Relaxed surfaces of NiPt3 (P-3m1)

Miller indices refer to the conventional cell with roughly a = 5.5 Å, c = 13.3 Å. A slab's termination, or an adsorbate's site, needn't be the most stable one. Unless it was free, the lattice is the bulk crystal's, which may come from another functional.

A (0001) slab with Cl added as an adsorbate (ClNi18Pt54, net moment 31.5 μB), relaxed in r2SCAN with the first 36 atoms held:
73
Lattice="0 9.4865 0 -8.2156 4.7433 0 0 0 25.1959" pbc="T T F"
Pt 0 0 5.892
Pt -4.113 2.375 5.863
Pt -1.364 2.375 5.863
Pt -5.477 4.737 5.863
Pt -2.739 4.743 5.892
Pt 0 4.737 5.863
Pt -6.852 7.118 5.863
Pt -4.102 7.118 5.863
Pt -1.375 7.118 5.863
Pt -5.477 9.487 5.892
Pt -2.739 9.48 5.863
Pt -6.841 11.861 5.863
Pt -1.359 0.785 8.242
Pt -2.739 3.174 8.242
Pt -6.857 5.528 8.242
Pt -4.097 5.528 8.242
Pt -1.38 5.528 8.242
Pt -5.477 7.917 8.242
Pt 0 7.917 8.242
Pt -6.836 10.271 8.242
Pt -4.118 10.271 8.242
Pt -5.477 3.162 8.312
Pt 0 3.162 8.312
Pt -2.739 7.905 8.312
Ni 0 1.554 10.348
Ni -6.87 3.966 10.348
Ni -4.084 3.966 10.348
Ni -1.393 3.966 10.348
Ni -2.739 6.297 10.348
Ni -6.823 8.71 10.348
Ni -4.131 8.71 10.348
Ni -1.346 8.71 10.348
Ni -5.477 11.04 10.348
Pt -2.739 1.581 10.371
Pt -5.477 6.324 10.371
Pt 0 6.324 10.371
Pt -1.369 2.372 12.547
Pt -5.481 4.734 12.538
Pt -0.006 4.742 12.527
Pt -6.851 7.111 12.527
Pt -4.116 7.111 12.539
Pt -1.379 7.116 12.538
Pt -5.481 9.484 12.542
Pt -2.742 9.486 12.53
Pt -6.854 11.853 12.539
Pt -4.11 11.855 12.53
Pt -2.742 4.742 12.551
Pt -0.003 9.484 12.551
Ni -1.354 0.789 14.696
Ni -2.732 3.176 14.696
Ni -6.855 5.52 14.696
Ni -4.101 5.519 14.695
Ni -1.386 5.534 14.696
Pt -8.182 7.925 14.701
Ni -5.478 7.927 14.701
Pt -2.772 7.924 14.703
Ni -0.009 7.918 14.695
Ni -6.828 10.266 14.701
Ni -4.126 10.266 14.702
Pt -5.477 12.611 14.703
Pt -2.719 1.593 16.759
Pt -0.003 1.552 16.822
Pt -6.867 3.976 16.822
Pt -4.08 3.977 16.818
Pt -1.396 3.965 16.822
Pt -5.474 6.308 16.759
Pt -2.729 6.294 16.822
Pt -0.013 6.335 16.759
Pt -6.854 8.692 16.839
Pt -4.09 8.691 16.85
Pt -1.335 8.708 16.818
Pt -5.473 11.085 16.85
Cl -5.451 9.502 18.893

A (0001) slab with Cl added as an adsorbate (ClNi18Pt54, net moment 30.9 μB), relaxed in r2SCAN with the first 36 atoms held:
73
Lattice="0 9.4865 0 -8.2156 4.7433 0 0 0 25.1959" pbc="T T F"
Pt -2.739 1.581 5.932
Pt 0 1.559 5.88
Pt -6.866 3.964 5.88
Pt -4.089 3.964 5.88
Pt -1.389 3.964 5.88
Pt -5.477 6.324 5.932
Pt -2.739 6.302 5.88
Pt 0 6.324 5.932
Pt -6.827 8.707 5.88
Pt -4.127 8.707 5.88
Pt -1.35 8.707 5.88
Pt -5.477 11.045 5.88
Ni -1.355 0.782 7.997
Pt -5.477 3.162 8.013
Ni -2.739 3.179 7.997
Pt 0 3.162 8.013
Ni -6.861 5.525 7.997
Ni -4.093 5.525 7.997
Ni -1.384 5.525 7.997
Ni -5.477 7.922 7.997
Pt -2.739 7.905 8.013
Ni 0 7.922 7.997
Ni -6.832 10.269 7.997
Ni -4.122 10.269 7.997
Pt 0 0 10.167
Pt -4.108 2.372 10.167
Pt -1.369 2.372 10.167
Pt -5.477 4.743 10.167
Pt -2.739 4.743 10.167
Pt 0 4.743 10.167
Pt -6.846 7.115 10.167
Pt -4.108 7.115 10.167
Pt -1.369 7.115 10.167
Pt -5.477 9.487 10.167
Pt -2.739 9.487 10.167
Pt -6.846 11.858 10.167
Pt -2.75 1.588 12.315
Ni -0.005 1.572 12.344
Pt -5.466 6.326 12.33
Ni -1.364 8.705 12.344
Pt -8.211 11.057 12.33
Ni -6.876 3.97 12.355
Ni -4.093 3.983 12.362
Ni -1.402 3.971 12.35
Ni -2.754 6.298 12.351
Ni -6.832 8.722 12.351
Ni -4.14 8.715 12.35
Ni -5.496 11.04 12.362
Pt -1.366 0.788 14.436
Pt -5.494 3.172 14.392
Pt -2.751 3.182 14.442
Pt -0.011 3.182 14.376
Pt -6.877 5.543 14.448
Pt -1.41 5.535 14.444
Pt -5.499 7.94 14.444
Pt -2.761 7.905 14.376
Pt -0.023 7.928 14.448
Pt -4.131 10.278 14.442
Pt -4.146 5.529 14.539
Pt -6.862 10.313 14.539
Pt -0.041 0.024 16.749
Pt -4.055 2.341 16.791
Pt -1.349 2.379 16.824
Pt -2.693 4.736 16.812
Pt 0 4.717 16.843
Pt -6.847 7.126 16.822
Pt -4.085 7.128 16.843
Pt -1.379 7.11 16.822
Pt -5.448 9.451 16.812
Pt -2.735 9.466 16.824
Pt -5.42 4.756 16.864
Pt -6.829 11.803 16.864
Cl -6.332 3.656 18.797
